Relaxed structures: amorphous SiO2/HfO2 with an oxide layer of 75% Sc and 25% Te

Each slab has the added oxide between SiO2 below and HfO2 above. Learned potentials melted, quenched and relaxed it. DFT then relaxed only its middle, for up to 12 steps.

A slab (Hf24O109Sc6Si24Te2), relaxed in r2SCAN:
165
Lattice="10.5 0 0 0 10.5 0 0 0 29" pbc="T T F"
O 3.003 5.303 5.205
O 2.218 7.992 5.239
O 0.328 6.162 5.439
O 0.389 10.054 5.476
Si 1.937 6.441 5.744
O 3.007 0.001 5.768
O 3.948 2.685 5.759
O 8.006 0.011 5.897
O 5.602 4.932 5.986
O 9.13 8.247 5.965
Si 1.809 9.397 6.001
Si 4.059 4.326 6.051
O 8.254 5.712 6.203
Si 9.542 6.713 6.316
Si 9.46 9.825 6.26
Si 3.913 1.186 6.478
O 5.473 0.71 6.634
Si 6.841 5.403 6.983
Si 6.946 0.243 7.14
O 2.064 6.485 7.369
O 3.537 4.511 7.532
O 1.465 8.93 7.564
O 9.767 10.467 7.75
O 6.519 6.773 7.806
O 10.076 6.903 7.843
O 3.166 1.264 7.923
O 7.048 4.171 8.038
O 6.835 9.361 8.01
O 7.665 1.368 8.091
Si 1.074 7.456 8.204
Si 9.141 1.09 8.766
Si 6.793 7.977 8.865
O 10.055 2.446 9.001
O 5.345 1.979 9.142
Si 3.441 4.697 9.131
Si 6.17 3.4 9.229
Si 3.965 1.131 9.328
O 2.13 3.744 9.45
O 4.367 10.088 9.507
O 4.92 4.315 9.695
O 3.362 6.167 9.832
O 1.006 7.389 9.807
O 5.504 7.801 9.799
O 8.082 8.181 9.825
Si 0.607 3.372 9.98
O 8.779 0.323 10.177
O 7.298 3.215 10.395
O 0.095 4.862 10.415
O 3.031 1.421 10.596
Si 5.042 9.122 10.58
Si 8.054 9.495 10.832
Si 0.568 6.339 11.009
O 6.43 9.813 11.117
O 0.736 2.403 11.29
Si 3.465 6.753 11.362
O 3.805 8.455 11.497
Si 1.991 1.528 11.847
O 1.975 6.321 11.89
O 9.873 6.886 11.897
Te 7.299 2.792 12.245
O 8.837 9.134 12.17
O 4.68 6.192 12.27
O 5.421 3.033 12.425
O 1.591 0.143 12.566
O 7.765 4.497 12.695
O 7.135 7.392 12.733
O 2.809 2.476 12.917
Si 8.796 7.558 12.969
O 4.704 0.584 13.06
Si 4.354 2.128 13.284
Si 5.74 6.838 13.387
Sc 3.66 9.487 13.612
O 2.062 8.126 13.94
O 8.838 6.106 14.048
O 4.937 8.046 14.115
Sc 0.579 9.623 14.108
O 9.523 8.311 14.295
O 6.145 5.6 14.374
Si 7.678 4.953 14.469
O 7.671 3.261 14.837
O 4.464 2.575 14.857
O 2.727 0.057 15.141
O 0.006 0.235 15.622
O 0.949 5.779 15.571
Te 2.317 7.12 15.569
Sc 9.564 6.889 15.83
Hf 2.857 1.827 16.05
O 1.025 2.768 16.02
Sc 6.203 2.321 16.055
O 8.031 5.4 16.093
O 0.873 8.225 16.136
Sc 9.541 1.92 16.162
O 7.63 1.051 16.585
O 4.796 1.223 17.035
Sc 0.994 4.4 17.295
Hf 0.82 9.828 17.439
O 3.025 3.454 17.517
O 9.344 8.743 17.471
O 9.421 3.44 17.562
O 2.804 8.801 17.598
O 6.135 3.602 17.654
O 2.341 0.84 17.834
O 2.67 6.034 17.796
O 9.72 6.085 17.839
O 6.103 9.273 17.869
O 9.824 0.829 17.999
O 6.065 6.172 17.983
Hf 7.92 4.964 18.078
Hf 7.979 10.12 18.069
Hf 4.253 10.098 18.177
Hf 4.397 4.934 18.257
O 0.945 3.53 19.17
O 0.817 8.787 19.189
Hf 2.541 7.482 19.318
Hf 9.679 7.496 19.322
Hf 2.562 2.296 19.376
Hf 6.149 2.42 19.446
Hf 9.759 2.358 19.371
Hf 6.145 7.681 19.374
O 7.867 3.494 19.592
O 4.336 8.673 19.644
O 7.923 8.711 19.598
O 7.675 0.945 19.655
O 4.397 0.953 19.748
O 4.405 3.514 19.681
O 4.286 6.19 19.835
O 7.913 6.212 19.772
O 0.888 6.366 19.897
O 0.908 1.157 19.955
O 2.616 2.161 21.494
O 6.113 2.162 21.491
O 9.614 2.164 21.491
O 2.616 7.409 21.478
O 6.12 7.413 21.477
O 9.623 7.41 21.475
O 2.619 4.88 21.677
O 6.118 4.883 21.67
O 9.618 4.882 21.675
O 2.617 10.134 21.682
O 6.116 10.136 21.685
O 9.619 10.136 21.679
Hf 0.868 0.75 21.973
Hf 4.367 0.751 21.978
Hf 7.868 0.751 21.974
Hf 0.869 5.997 21.958
Hf 4.368 5.999 21.956
Hf 7.868 6 21.956
Hf 2.618 3.415 23.076
Hf 6.117 3.418 23.071
Hf 9.616 3.416 23.073
Hf 2.617 8.658 23.066
Hf 6.118 8.66 23.067
Hf 9.62 8.659 23.063
O 0.863 2.116 23.448
O 7.865 2.122 23.447
O 0.868 7.361 23.433
O 4.371 7.366 23.429
O 7.87 7.367 23.429
O 4.369 2.12 23.451
O 0.868 4.559 23.491
O 4.369 4.564 23.491
O 7.865 4.565 23.49
O 0.868 9.803 23.495
O 4.364 9.807 23.5
O 7.871 9.808 23.495

A slab (Hf24O109Sc6Si24Te2), relaxed in r2SCAN:
165
Lattice="10.5 0 0 0 10.5 0 0 0 29" pbc="T T F"
O 7.656 1.917 5.338
O 2.867 2.865 5.303
O 5.545 3.432 5.269
O 0.218 3.483 5.264
O 0.972 0.906 5.401
O 0.403 8.743 5.458
O 8.999 10.304 5.457
O 10.279 6.094 5.575
O 8.203 4.44 5.674
Si 1.363 2.436 5.791
Si 7.058 3.302 5.886
Si 9.795 4.607 6.025
O 2.228 7.192 5.987
Si 0.024 10.211 5.979
Si 4.264 2.882 6.149
Si 7.805 0.562 6.203
Si 0.621 7.326 6.198
O 6.435 10.212 6.199
O 4.045 9.175 6.448
O 4.459 1.349 6.677
Si 3.308 7.849 6.996
Si 5.028 10.358 6.981
O 4.31 6.599 7.286
O 1.403 2.57 7.413
O 4.238 3.925 7.406
O 6.815 3.069 7.457
O 10.083 4.404 7.636
O 0.079 10.281 7.617
O 8.265 0.832 7.748
O 2.075 5.135 7.818
O 0.199 7.421 7.782
Si 3.682 5.298 8.04
Si 1.043 3.939 8.213
O 2.537 8.238 8.385
O 5.268 10.115 8.56
Si 9.358 0.05 8.669
Si 1.206 7.591 8.965
Si 6.806 3.261 9.092
O 8.855 9.116 9.276
O 6.612 4.875 9.448
O 5.46 2.446 9.501
O 3.772 5.717 9.587
O 1.001 3.689 9.803
O 10.012 0.82 9.88
O 8.076 2.788 9.921
Si 5.243 9.771 10.125
O 4.633 8.277 10.229
O 7.499 7.212 10.292
O 0.834 7.084 10.361
Si 7.998 8.718 10.603
Si 6.804 5.835 10.732
Si 4.124 6.835 10.741
O 6.753 9.741 10.681
O 3.214 2.691 10.818
O 4.483 0.441 10.926
Si 4.713 2.068 10.893
Sc 9.352 2.034 11.207
Si 1.809 3.331 11.211
O 5.364 6.093 11.486
O 2.838 7.099 11.61
O 2.083 4.777 11.94
Si 1.358 6.291 11.872
O 7.561 5.22 12.003
O 10.252 5.779 11.956
O 8.719 8.831 12.035
O 0.844 2.423 12.118
O 5.598 2.675 12.076
O 9.102 3.472 12.742
Si 9.022 5.096 12.736
O 9.394 0.739 12.904
Si 9.363 9.645 13.309
Sc 5.537 4.075 13.424
O 1.554 6.661 13.522
O 0.312 8.872 13.46
O 3.706 3.397 13.913
Hf 10.297 2.429 14.112
O 8.837 5.743 14.183
Sc 2.622 4.954 14.344
O 4.705 5.866 14.414
Si 1.008 7.856 14.503
O 0.814 4.074 14.621
O 8.735 9.441 14.778
O 6.022 3.375 15.221
O 3.899 0.634 15.311
O 0.226 0.899 15.33
O 8.91 3.201 15.42
O 2.071 8.648 15.419
O 5.439 8.373 15.643
Te 5.968 6.605 15.669
O 0.388 6.933 15.729
Hf 4.069 2.53 15.809
Hf 9.763 5.089 15.845
Sc 2.029 0.261 16.215
O 7.163 0.623 16.165
O 3.135 4.427 16.259
Sc 5.272 10.148 16.535
Hf 9.151 10.479 16.47
Hf 7.249 2.556 16.645
O 2.397 2.115 16.929
O 8.463 5.56 17.226
O 5.211 6.09 17.304
O 5.254 1.93 17.359
O 0.458 4.465 17.425
Hf 1.648 7.847 17.4
O 3.315 9.574 17.429
O 0.477 9.793 17.382
O 9.024 1.768 17.583
Te 2.218 4.256 17.93
O 2.557 6.184 18.024
O 8.524 9.488 18.139
O 10.473 7.308 18.334
O 5.69 9.46 18.506
O 7.092 3.273 18.56
Hf 8.958 6.121 19.063
Hf 5.263 6.066 19.347
O 7.074 6.754 19.316
O 1.86 8.775 19.329
Hf 8.678 2.346 19.45
Hf 10.433 9.3 19.375
Hf 3.767 9.502 19.36
Sc 5.435 2.337 19.468
Hf 7.279 9.497 19.678
O 7.096 0.978 19.82
O 4.6 4.223 19.839
O 9.271 4.271 19.924
O 9.666 0.605 20.006
O 4.114 0.835 19.997
O 4.303 7.665 20.009
O 9.034 8.023 20.122
O 0.356 2.5 21.636
O 5.605 2.499 21.634
O 0.358 6.001 21.637
O 5.608 6.001 21.637
O 0.357 9.499 21.636
O 5.607 9.499 21.637
O 3.078 2.498 21.831
O 8.329 2.497 21.83
O 3.078 5.996 21.831
O 8.329 5.997 21.832
O 3.079 9.495 21.832
O 8.329 9.497 21.832
Hf 4.192 0.747 22.119
Hf 9.443 0.747 22.119
Hf 4.192 4.246 22.119
Hf 9.444 4.246 22.12
Hf 4.194 7.746 22.121
Hf 9.443 7.748 22.12
Hf 1.607 2.495 23.22
Hf 6.856 2.495 23.22
Hf 1.607 5.995 23.222
Hf 6.857 5.995 23.221
Hf 1.607 9.494 23.221
Hf 6.857 9.495 23.22
O 0.311 0.749 23.593
O 2.752 0.745 23.642
O 8.002 0.745 23.642
O 5.56 0.75 23.593
O 0.31 4.249 23.594
O 2.753 4.245 23.645
O 5.561 4.249 23.592
O 8.003 4.245 23.644
O 2.752 7.743 23.644
O 5.56 7.749 23.595
O 8.002 7.745 23.644
O 0.31 7.751 23.596

A slab (Hf24O109Sc6Si24Te2), relaxed in r2SCAN:
165
Lattice="10.5 0 0 0 10.5 0 0 0 29" pbc="T T F"
O 1.528 5.65 5.268
O 10.086 7.745 5.367
O 4.692 8.739 5.408
O 2.846 0.21 5.516
O 0.362 1.265 5.543
O 2.357 2.89 5.469
O 7.409 8.107 5.455
O 3.949 4.829 5.893
Si 0.961 7.053 5.949
O 2.122 8.178 5.887
O 8.904 10.155 5.937
Si 1.901 1.433 6.031
Si 2.369 4.428 6.022
Si 8.849 8.543 6.088
Si 3.306 9.261 6.115
O 8.444 2.309 6.168
O 6.804 4.389 6.181
Si 5.981 8.136 6.219
Si 9.491 1.085 6.388
Si 5.364 5.053 6.662
O 5.612 6.641 6.702
Si 8.04 3.655 6.992
O 9.398 4.539 7.244
O 1.598 4.3 7.478
O 0.579 6.617 7.466
O 6.166 9.104 7.527
O 1.927 1.31 7.664
O 8.875 8.168 7.662
O 3.611 9.394 7.714
O 9.86 1.13 7.976
Si 0.256 5.11 7.982
O 5.057 4.369 8.093
O 7.438 3.297 8.469
Si 4.966 9.235 8.605
Si 0.757 1.27 8.78
Si 6.087 3.799 9.178
Si 8.732 8.235 9.259
O 5.143 0.041 9.514
O 0.029 5.169 9.579
O 4.851 8.003 9.636
O 8.159 9.674 9.67
O 0.867 2.549 9.761
O 5.306 2.58 9.811
O 0.81 0.038 9.855
O 7.76 7.101 9.882
O 10.195 8.071 9.963
O 6.539 4.897 10.219
O 2.353 7.796 10.244
Si 5.537 1.189 10.547
Si 3.859 7.615 10.865
Si 7.357 6.009 11.014
Si 0.929 7.846 10.955
O 7.059 1.05 11.071
O 4.066 6.034 11.127
Si 10.29 5.235 11.188
Si 7.872 10.149 11.203
Si 1.295 2.752 11.321
Si 0.391 0.044 11.428
O 2.814 3.189 11.47
O 8.75 5.424 11.589
O 9.34 0.059 11.806
O 4.577 1.264 11.84
O 0.63 6.499 11.801
O 0.305 3.885 11.896
O 7.107 9.04 12.028
O 1.034 9.137 12.043
O 1.075 1.334 12.129
O 4.022 8.479 12.237
O 5.153 3.877 12.338
O 6.375 6.268 12.305
Si 4.035 2.697 12.438
Si 4.893 5.485 12.421
Sc 5.818 9.065 13.588
O 4.051 5.834 13.717
Sc 2.727 9.204 13.822
O 3.601 2.434 13.917
O 7.016 0.051 14.274
O 4.282 10.142 14.386
Te 7.263 1.85 14.457
O 9.019 6.329 14.924
Te 10.254 7.701 14.988
O 5.798 7.672 15.062
O 8.964 1.791 15.276
O 2.567 7.854 15.316
O 1.781 10.297 15.278
Sc 3.718 1.343 15.498
O 9.136 9.1 15.522
Sc 4.142 6.405 15.562
O 5.855 2.095 15.744
Sc 0.36 1.185 15.794
Sc 7.18 6.395 15.772
O 1.909 2.444 15.851
O 5.694 5.077 15.996
O 0.295 7.655 16.845
Hf 2.271 8.906 17.059
O 3.35 5.219 17.212
O 4.099 7.747 17.333
O 3.878 10.323 17.332
O 3.945 2.58 17.356
Hf 5.722 3.612 17.43
O 7.804 5.198 17.413
O 7.323 7.751 17.357
O 0.373 10.225 17.444
O 0.108 2.344 17.477
Hf 2.049 3.598 17.491
O 0.372 4.903 17.533
O 7.507 2.665 17.578
O 7.358 10.265 17.574
Hf 9.062 9.078 17.679
Hf 5.66 8.99 17.855
Hf 9.175 3.707 18.02
O 2.042 7.589 18.719
Hf 3.822 6.331 18.9
Hf 3.842 1.148 18.99
Hf 7.378 1.208 19.041
Hf 0.469 6.338 18.951
Hf 7.417 6.396 18.996
O 9.24 7.533 19.002
Hf 0.42 1.033 19.069
O 2.105 2.323 19.077
O 5.592 5.002 19.117
O 5.615 2.228 19.163
O 5.667 7.543 19.265
O 5.55 10.226 19.45
O 9.163 10.238 19.419
O 9.137 2.285 19.472
O 9.14 5.044 19.539
O 2.156 5.09 19.486
O 2.154 10.322 19.454
O 0.38 0.907 21.113
O 3.881 0.906 21.115
O 7.383 0.908 21.114
O 0.383 6.155 21.113
O 3.882 6.156 21.11
O 7.381 6.158 21.112
O 0.386 3.63 21.309
O 3.884 3.629 21.31
O 7.384 3.631 21.308
O 0.388 8.88 21.311
O 3.884 8.879 21.31
O 7.384 8.881 21.309
Hf 2.135 4.744 21.597
Hf 5.634 4.744 21.596
Hf 9.135 4.744 21.595
Hf 2.136 9.994 21.6
Hf 5.634 9.995 21.599
Hf 9.136 9.994 21.597
Hf 0.384 2.158 22.698
Hf 3.884 2.159 22.699
Hf 7.385 2.159 22.698
Hf 0.385 7.408 22.697
Hf 3.884 7.406 22.697
Hf 7.383 7.408 22.697
O 2.132 0.866 23.069
O 5.634 0.866 23.069
O 9.134 0.862 23.07
O 2.135 3.307 23.127
O 5.635 3.306 23.124
O 9.134 3.304 23.12
O 2.136 6.115 23.067
O 5.632 6.115 23.067
O 9.133 6.112 23.067
O 2.135 8.556 23.129
O 5.634 8.556 23.125
O 9.135 8.552 23.12

A slab (Hf24O109Sc6Si24Te2), relaxed in r2SCAN:
165
Lattice="10.5 0 0 0 10.5 0 0 0 29" pbc="T T F"
O 2.196 9.582 5.239
O 3.457 1.497 5.378
O 4.907 9.695 5.397
O 2.229 6.995 5.524
O 3.56 4.339 5.621
O 10.252 8.343 5.754
Si 3.481 10.419 5.809
Si 1.383 8.343 5.958
O 7.583 8.795 6.009
Si 3.714 2.834 6.308
Si 2.72 5.62 6.288
O 10.402 2.577 6.519
Si 6.082 9.27 6.474
O 9.355 0.16 6.594
O 1.267 4.969 6.608
Si 9.071 9.065 6.665
O 5.261 2.635 6.828
O 6.335 0.138 7.289
Si 0.986 3.529 7.282
O 5.471 8.047 7.338
Si 9.438 1.567 7.375
O 2.467 2.821 7.405
O 3.37 10.364 7.449
O 7.912 2.169 7.527
O 3.667 6.087 7.534
Si 6.341 1.71 7.644
O 1.453 8.596 7.564
Si 4.519 7.212 8.346
O 9.073 8.654 8.254
Si 2.511 9.425 8.467
O 0.241 3.894 8.656
O 10.253 1.353 8.769
O 9.43 6.233 8.994
O 7.138 6.892 9.142
O 3.45 8.221 9.057
O 6.006 2.012 9.188
Si 8.604 7.548 9.307
O 1.638 10.17 9.587
Si 10.393 5.111 9.672
O 4.858 6.32 9.652
Si 0.692 0.909 9.995
O 1.194 5.86 10.306
Si 6.299 6.037 10.255
O 6.492 4.431 10.374
O 1.762 2.048 10.494
Si 5.765 2.969 10.464
O 4.144 3.179 10.61
O 8.69 8.153 10.803
O 9.598 4.331 10.891
O 3.993 0.611 11.207
Si 3.217 2.004 11.203
O 10.23 0.616 11.291
O 6.37 9.436 11.256
O 6.623 6.784 11.665
O 6.258 2.14 11.754
Si 1.808 6.087 11.808
Si 7.366 8.264 11.769
O 3.078 5.188 12.192
Hf 5.618 0.352 12.377
Si 10.004 4.13 12.433
O 1.736 7.543 12.463
Si 0.038 1.083 12.808
O 0.277 2.713 12.793
O 0.681 5.196 12.764
O 2.995 2.195 12.905
O 1.367 0.279 13.306
O 7.731 8.679 13.257
O 8.864 4.367 13.508
Sc 2.303 4.12 13.71
O 4.036 10.336 13.826
Si 2.771 0.846 13.882
O 9.432 0.79 13.929
O 6.553 0.91 14.098
Te 5.712 4.931 14.186
O 7.389 6.186 14.394
Sc 1.394 7.562 14.42
O 4.153 3.896 14.635
O 9.935 6.97 14.742
O 2.315 5.95 14.831
O 6.725 3.53 15.022
Sc 7.575 8.319 15.119
Te 8.935 5.464 15.22
Si 6.62 1.9 15.335
Si 9.282 0.625 15.539
O 2.64 1.028 15.493
O 1.833 3.544 15.69
O 5.627 8.618 15.758
O 5.269 5.79 15.873
O 8.867 9.633 15.907
Sc 3.978 9.894 16.021
O 8.103 1.682 16.09
O 2.31 8.553 16.054
Sc 3.296 4.943 16.203
O 10.447 1.336 16.433
O 5.471 1.493 16.391
O 8.036 6.781 16.646
Hf 1.797 2.172 17.116
Hf 5.465 7.32 17.353
O 3.527 6.369 17.703
O 0.194 3.721 17.821
O 3.543 3.659 17.849
O 0.346 6.485 17.785
O 4.07 8.853 17.89
O 7.26 3.297 18.044
Hf 1.944 7.792 18.011
O 0.174 8.975 17.96
O 3.35 1 18.058
Hf 9.167 2.41 18.064
Hf 9.092 7.611 18.142
O 7.126 8.531 18.081
Sc 5.172 2.368 18.169
O 0.707 1.441 18.822
O 5.817 6 18.885
O 8.71 0.68 18.986
O 5.671 0.792 19.297
Hf 0.321 5.008 19.372
Hf 3.595 4.997 19.442
O 8.848 6.021 19.351
Hf 3.924 10.135 19.441
Hf 7.21 4.703 19.476
Hf 7.144 9.918 19.488
Hf 0.089 10.246 19.469
O 1.996 6.321 19.641
O 2.026 9.177 19.739
O 9.073 3.519 19.905
O 5.365 3.666 19.944
O 8.967 8.822 19.949
O 1.992 3.81 19.974
O 5.436 8.86 20.045
O 0.222 4.826 21.593
O 3.721 4.825 21.595
O 7.223 4.827 21.593
O 0.222 10.075 21.575
O 3.718 10.073 21.575
O 7.22 10.074 21.577
O 0.223 2.303 21.784
O 3.726 2.301 21.784
O 7.225 2.303 21.785
O 0.222 7.548 21.776
O 3.723 7.549 21.778
O 7.223 7.548 21.777
Hf 1.975 3.417 22.08
Hf 5.474 3.417 22.08
Hf 8.973 3.419 22.079
Hf 1.973 8.666 22.06
Hf 5.473 8.665 22.059
Hf 8.973 8.664 22.06
Hf 0.224 0.828 23.163
Hf 3.724 0.827 23.163
Hf 7.225 0.828 23.164
Hf 0.223 6.084 23.173
Hf 3.722 6.085 23.174
Hf 7.222 6.085 23.174
O 1.971 4.793 23.548
O 5.473 4.793 23.548
O 8.971 4.793 23.549
O 1.974 10.04 23.528
O 5.471 10.039 23.527
O 8.976 10.038 23.528
O 1.974 1.978 23.599
O 5.476 1.978 23.602
O 8.974 1.977 23.602
O 1.972 7.234 23.593
O 5.473 7.235 23.595
O 8.972 7.234 23.595

A slab (Hf24O109Sc6Si24Te2), relaxed in r2SCAN:
165
Lattice="10.5 0 0 0 10.5 0 0 0 29" pbc="T T F"
O 2.8 1.732 5.153
O 3.78 4.45 5.246
O 2.109 9.531 5.386
O 5.702 6.305 5.501
O 2.849 6.98 5.578
Si 3.501 2.99 5.935
Si 4.111 5.93 5.897
O 8.087 7.658 5.971
Si 2.239 0.499 6.084
Si 1.842 8.138 6.227
O 0.204 7.961 6.284
O 4.866 2.257 6.425
O 8.111 5.045 6.374
Si 7.133 6.383 6.373
O 0.777 1.049 6.51
O 9.102 10.183 6.489
Si 9.228 8.556 6.741
O 8.94 2.442 6.798
Si 9.775 1.052 7.098
O 2.535 3.349 7.2
O 3.264 0.193 7.365
Si 8.142 3.76 7.399
O 4.159 5.885 7.521
O 6.579 3.515 7.677
O 2.259 8.384 7.796
Si 5.511 2.351 7.9
O 6.653 6.576 7.915
O 4.837 8.443 7.929
O 8.918 8.432 8.331
Si 3.508 9.333 8.259
Si 5.133 6.892 8.364
O 6.283 1.079 8.545
O 9.939 0.973 8.717
Si 2.794 3.078 8.769
O 8.663 4.085 8.91
O 4.367 2.756 8.968
O 1.889 1.814 9.215
Si 0.456 1.49 9.846
O 2.329 4.243 9.808
O 3.475 9.719 9.795
O 4.863 6.512 9.889
Si 8.459 8.661 9.859
O 7.893 10.156 9.927
Si 6.923 0.909 10.07
Si 8.82 3.442 10.383
O 7.441 7.547 10.352
O 7.718 2.265 10.458
O 10.292 2.771 10.579
O 0.629 0.339 10.929
O 9.716 8.552 10.914
Si 3.168 9.23 11.282
O 5.979 0.651 11.373
Si 2.202 4.468 11.42
O 1.717 8.522 11.439
O 8.626 4.565 11.521
Si 4.492 6.57 11.459
Si 0.37 9.427 11.632
O 3.165 5.726 11.743
Sc 7.44 6.163 11.671
O 4.226 8.137 11.813
O 0.804 4.908 12.066
O 3.142 0.007 12.243
O 2.68 3.107 12.226
O 5.656 6.01 12.385
O 7.593 9.581 12.778
Si 6.526 0.279 12.902
O 0.014 9.698 13.17
Sc 9.984 5.3 13.384
O 8.417 6.637 13.377
O 7.216 1.543 13.66
Sc 8.946 8.61 13.713
O 5.219 10.253 13.749
Si 2.663 2.873 13.842
Si 3.634 10.47 13.783
Te 9.976 1.95 13.991
O 0.544 7.115 14.058
O 9.147 3.614 14.236
Te 2.389 7.366 14.22
O 3.26 1.445 14.343
O 1.117 2.876 14.418
O 3.397 4.136 14.52
O 2.802 9.269 14.583
O 6.718 4.493 14.908
Sc 7.437 6.354 15.323
O 7.763 8.569 15.349
Sc 7.327 2.569 15.376
O 9.355 1.419 15.678
Hf 4.891 4.545 15.747
O 2.498 6.735 15.962
O 6.297 0.274 16.218
O 5.48 2.729 16.182
O 9.168 6.263 16.153
O 5.605 6.411 16.214
Si 7.158 9.469 16.533
O 7.672 2.413 17.58
O 6.464 8.436 17.611
O 8.267 10.039 17.602
Hf 5.43 1.395 17.745
O 4.12 4.978 17.712
O 0.633 2.336 17.838
O 0.619 4.968 17.807
O 3.681 2.406 17.855
Hf 2.295 6.171 17.906
O 0.525 10.341 17.884
O 3.983 10.425 17.876
Hf 9.428 1.27 17.964
O 7.487 5.427 18.07
Hf 9.529 6.247 18.08
Sc 2.216 1.092 18.332
Hf 5.649 6.52 18.316
O 0.86 7.468 18.37
O 3.736 7.47 18.524
O 9.06 7.877 19.225
Hf 7.53 3.77 19.303
O 5.776 2.666 19.352
Hf 0.564 3.649 19.404
Hf 3.954 3.682 19.42
Hf 0.344 9.121 19.378
Hf 7.493 9.129 19.406
Hf 4.229 9.185 19.409
O 9.253 2.601 19.541
O 5.882 10.49 19.699
O 2.346 5.138 19.765
O 9.37 5.085 19.817
O 2.281 10.025 19.841
O 2.242 2.513 19.867
O 5.668 5.119 19.861
O 5.906 7.864 19.857
O 9.246 10.43 19.854
O 0.54 3.975 21.51
O 4.041 3.974 21.507
O 7.541 3.973 21.509
O 0.539 9.224 21.506
O 4.041 9.222 21.507
O 7.54 9.223 21.508
O 4.041 1.25 21.703
O 0.54 1.251 21.704
O 7.541 1.251 21.705
O 0.542 6.502 21.701
O 4.041 6.501 21.705
O 7.542 6.5 21.704
Hf 2.29 0.138 21.989
Hf 5.791 0.137 21.992
Hf 9.29 0.139 21.991
Hf 2.29 5.388 21.992
Hf 5.791 5.388 21.992
Hf 9.291 5.387 21.992
Hf 0.541 2.724 23.093
Hf 4.041 2.724 23.09
Hf 7.541 2.725 23.093
Hf 0.541 7.973 23.09
Hf 4.041 7.974 23.092
Hf 7.542 7.973 23.091
O 2.29 1.577 23.515
O 5.791 1.578 23.516
O 9.291 1.579 23.517
O 2.294 4.018 23.464
O 5.787 4.018 23.465
O 9.287 4.02 23.466
O 2.29 6.827 23.517
O 5.792 6.828 23.517
O 9.293 6.827 23.517
O 2.289 9.268 23.463
O 5.79 9.268 23.465
O 9.289 9.268 23.465
